Relaxed crystal structures

Ca2NdNi4 (R-3m), relaxed in r2SCAN:
{"group": "R-3m", "cell": {"a": 3.974, "c": 33.86}, "sites": [["Nd", "3a", 0, 0, 0], ["Ca", "6c", 0, 0, 0.1139], ["Ni", "6c", 0, 0, 0.3918], ["Ni", "6c", 0, 0, 0.2747]]}

Ca3NdNi4 (R-3m), relaxed in r2SCAN:
{"group": "R-3m", "cell": {"a": 3.97, "c": 43.485}, "sites": [["Nd", "3a", 0, 0, 0], ["Ca", "3b", 0, 0, 0.5], ["Ca", "6c", 0, 0, 0.089], ["Ni", "6c", 0, 0, 0.379], ["Ni", "6c", 0, 0, 0.2878]]}

Sr3NdNi4 (R-3m), relaxed in r2SCAN:
{"group": "R-3m", "cell": {"a": 4.065, "c": 46.332}, "sites": [["Nd", "3a", 0, 0, 0], ["Sr", "3b", 0, 0, 0.5], ["Sr", "6c", 0, 0, 0.0855], ["Ni", "6c", 0, 0, 0.3746], ["Ni", "6c", 0, 0, 0.2922]]}

Sr2NdNi4 (R-3m), relaxed in r2SCAN:
{"group": "R-3m", "cell": {"a": 4.047, "c": 35.675}, "sites": [["Nd", "3a", 0, 0, 0], ["Sr", "6c", 0, 0, 0.1112], ["Ni", "6c", 0, 0, 0.3871], ["Ni", "6c", 0, 0, 0.2795]]}

CaNdNi2 (R3m), relaxed in r2SCAN:
{"group": "R3m", "cell": {"a": 3.99, "c": 43.175}, "sites": [["Nd", "3a", 0, 0, 0], ["Nd", "3a", 0, 0, 0.0893], ["Ca", "3a", 0, 0, 0.4999], ["Ca", "3a", 0, 0, 0.9112], ["Ni", "3a", 0, 0, 0.3813], ["Ni", "3a", 0, 0, 0.7146], ["Ni", "3a", 0, 0, 0.2884], ["Ni", "3a", 0, 0, 0.6215]]}

SrNdNi2 (R3m), relaxed in r2SCAN:
{"group": "R3m", "cell": {"a": 4.056, "c": 45.031}, "sites": [["Nd", "3a", 0, 0, 0], ["Nd", "3a", 0, 0, 0.0837], ["Sr", "3a", 0, 0, 0.4952], ["Sr", "3a", 0, 0, 0.9122], ["Ni", "3a", 0, 0, 0.3786], ["Ni", "3a", 0, 0, 0.7118], ["Ni", "3a", 0, 0, 0.2915], ["Ni", "3a", 0, 0, 0.6248]]}

CaNdNi2 (Pmma), relaxed in r2SCAN:
{"group": "Pmma", "cell": {"a": 3.988, "b": 4.09, "c": 10.562}, "sites": [["Nd", "2e", 0.25, 0, 0.1465], ["Ni", "2f", 0.25, 0.5, 0.9391], ["Ca", "2f", 0.25, 0.5, 0.6359], ["Ni", "2e", 0.25, 0, 0.4421]]}

CaNdNi2 (P3m1), relaxed in r2SCAN:
{"group": "P3m1", "cell": {"a": 3.987, "c": 21.634}, "sites": [["Ca", "1a", 0, 0, 0], ["Ni", "1b", "1/3", "2/3", 0.0868], ["Ni", "1c", "2/3", "1/3", 0.0864], ["Nd", "1a", 0, 0, 0.1774], ["Ni", "1b", "1/3", "2/3", 0.27], ["Ni", "1c", "2/3", "1/3", 0.2701], ["Nd", "1a", 0, 0, 0.3611], ["Ni", "1b", "1/3", "2/3", 0.4563], ["Ni", "1c", "2/3", "1/3", 0.4562], ["Nd", "1a", 0, 0, 0.5395], ["Ca", "1b", "1/3", "2/3", 0.6941], ["Ca", "1c", "2/3", "1/3", 0.8431]]}

Ca3NdNi4 (Pm), relaxed in r2SCAN:
{"group": "Pm", "cell": {"a": 5.588, "b": 4.038, "c": 7.726, "beta": 90.99}, "sites": [["Ca", "1a", 0.124, 0, 0.178], ["Ca", "1b", 0.8991, 0.5, 0.8206], ["Nd", "1a", 0.3987, 0, 0.6704], ["Ca", "1b", 0.6255, 0.5, 0.3107], ["Ni", "1a", 0.5864, 0, 0.0113], ["Ni", "1b", 0.4183, 0.5, 0.961], ["Ni", "1a", 0.9131, 0, 0.5243], ["Ni", "1b", 0.1031, 0.5, 0.4803]]}

Ca3NdNi4 (P-6m2), relaxed in r2SCAN:
{"group": "P-6m2", "cell": {"a": 3.968, "c": 14.497}, "sites": [["Nd", "1a", 0, 0, 0], ["Ca", "1d", "1/3", "2/3", 0.5], ["Ca", "2g", 0, 0, 0.2675], ["Ni", "2h", "1/3", "2/3", 0.1371], ["Ni", "2i", "2/3", "1/3", 0.1366]]}
